Relaxed surfaces of N17Sc22Ge6Ba4Cs2 (I4/mmm)

Miller indices refer to the conventional cell with roughly a = 4.5 Å, c = 87.9 Å. A slab's termination, or an adsorbate's site, needn't be the most stable one. Unless it was free, the lattice is the bulk crystal's, which may come from another functional.

A (001) slab (4 Ba, 2 Cs, 6 Ge, 17 N and 22 Sc atoms, net moment 0.9 μB), relaxed in r2SCAN:
51
Lattice="4.53 0 0 0 4.53 0 0 0 57.8292" pbc="T T F"
Cs 0 0 8.188
Ge 2.265 2.265 9.98
Sc 2.265 0 11.407
Sc 0 2.265 11.407
N 0 0 11.549
Sc 0 0 13.633
N 2.265 0 13.688
N 0 2.265 13.688
Sc 2.265 2.265 13.798
Sc 2.265 0 15.928
Sc 0 2.265 15.928
N 2.265 2.265 15.912
N 0 0 15.997
Sc 0 0 18.066
N 2.265 0 18.233
N 0 2.265 18.233
Sc 2.265 2.265 18.235
Sc 2.265 0 20.446
Sc 0 2.265 20.446
N 2.265 2.265 20.394
Ge 0 0 22.094
Ba 2.265 2.265 23.307
Ba 0 0 26.099
Ge 2.265 2.265 27.022
N 0 0 28.915
Sc 2.265 0 28.915
Sc 0 2.265 28.915
Ge 2.265 2.265 30.807
Ba 0 0 31.731
Ba 2.265 2.265 34.523
Ge 0 0 35.736
Sc 2.265 0 37.383
Sc 0 2.265 37.383
N 2.265 2.265 37.435
N 2.265 0 39.596
N 0 2.265 39.596
Sc 2.265 2.265 39.594
Sc 0 0 39.763
N 0 0 41.833
Sc 2.265 0 41.901
Sc 0 2.265 41.901
N 2.265 2.265 41.918
Sc 2.265 2.265 44.032
N 2.265 0 44.142
N 0 2.265 44.142
Sc 0 0 44.197
N 0 0 46.281
Sc 2.265 0 46.422
Sc 0 2.265 46.422
Ge 2.265 2.265 47.849
Cs 0 0 49.641

A (001) slab with Ba4Ge4Sc4 beyond the crystal's formula (12 Ba, 4 Cs, 16 Ge, 34 N and 48 Sc atoms, net moment 4.1 μB), relaxed in r2SCAN:
114
Lattice="6.4064 0 0 0 6.4064 0 0 0 66.1418" pbc="T T F"
Ba 3.203 3.203 7.759
Ba 0 0 7.863
Ge 3.203 0 8.994
Ge 0 3.203 8.994
N 0 0 10.808
Sc 1.509 1.509 10.822
Sc 4.897 1.509 10.822
Sc 1.509 4.897 10.822
Sc 4.897 4.897 10.822
Ge 3.203 0 12.701
Ge 0 3.203 12.701
Ba 0 0 13.768
Ba 3.203 3.203 13.838
Ba 3.203 0 16.645
Ba 0 3.203 16.645
Ge 0 0 17.728
Ge 3.203 3.203 17.857
N 3.203 0 19.531
Sc 1.585 1.585 19.48
Sc 4.821 1.585 19.48
N 0 3.203 19.531
Sc 1.585 4.821 19.48
Sc 4.821 4.821 19.48
Sc 3.203 0 21.696
N 1.604 1.604 21.699
N 4.802 1.604 21.699
Sc 0 3.203 21.695
N 1.604 4.802 21.699
N 4.802 4.802 21.699
Sc 0 0 21.865
Sc 3.203 3.203 21.861
N 0 0 23.94
N 3.203 3.203 23.933
N 3.203 0 24.019
Sc 1.602 1.602 24.001
Sc 4.805 1.602 24.001
N 0 3.203 24.019
Sc 1.602 4.805 24.001
Sc 4.805 4.805 24.001
Sc 3.203 0 26.132
Sc 0 3.203 26.133
N 1.602 1.602 26.244
N 4.804 1.602 26.244
N 1.602 4.805 26.244
N 4.804 4.805 26.244
Sc 0 0 26.298
Sc 3.203 3.203 26.298
N 0 0 28.383
N 3.203 3.203 28.382
Sc 1.602 1.602 28.524
Sc 4.805 1.602 28.524
Sc 1.602 4.805 28.524
Sc 4.805 4.805 28.524
Ge 3.203 0 29.954
Ge 0 3.203 29.955
Cs 0 0 31.727
Cs 3.203 3.203 31.727
Cs 3.203 0 34.414
Cs 0 3.203 34.414
Ge 0 0 36.187
Ge 3.203 3.203 36.187
Sc 1.602 1.602 37.618
Sc 4.805 1.602 37.618
Sc 1.602 4.805 37.618
Sc 4.805 4.805 37.618
N 3.203 0 37.76
N 0 3.203 37.759
Sc 3.203 0 39.844
Sc 0 3.203 39.844
N 1.602 1.601 39.898
N 4.804 1.601 39.898
N 1.602 4.805 39.898
N 4.804 4.805 39.898
Sc 0 0 40.009
Sc 3.203 3.203 40.01
N 0 0 42.123
Sc 1.602 1.601 42.141
Sc 4.805 1.601 42.141
N 3.203 3.203 42.123
Sc 1.602 4.805 42.141
Sc 4.805 4.805 42.141
N 3.203 0 42.209
N 0 3.203 42.202
Sc 3.203 0 44.281
Sc 0 3.203 44.277
Sc 0 0 44.446
N 1.604 1.599 44.443
N 4.802 1.599 44.443
Sc 3.203 3.203 44.446
N 1.604 4.807 44.443
N 4.802 4.807 44.443
N 0 0 46.611
N 3.203 3.203 46.611
Sc 1.585 1.618 46.662
Sc 4.821 1.618 46.662
Sc 1.585 4.788 46.662
Sc 4.821 4.788 46.662
Ge 3.203 0 48.285
Ge 0 3.203 48.414
Ba 0 0 49.497
Ba 3.203 3.203 49.497
Ba 3.203 0 52.304
Ba 0 3.203 52.373
Ge 0 0 53.441
Ge 3.203 3.203 53.441
Sc 1.509 1.694 55.32
Sc 4.897 1.694 55.32
N 0 3.203 55.334
Sc 1.509 4.712 55.32
Sc 4.897 4.712 55.32
Ge 0 0 57.148
Ge 3.203 3.203 57.148
Ba 0 3.203 58.279
Ba 3.203 0 58.383
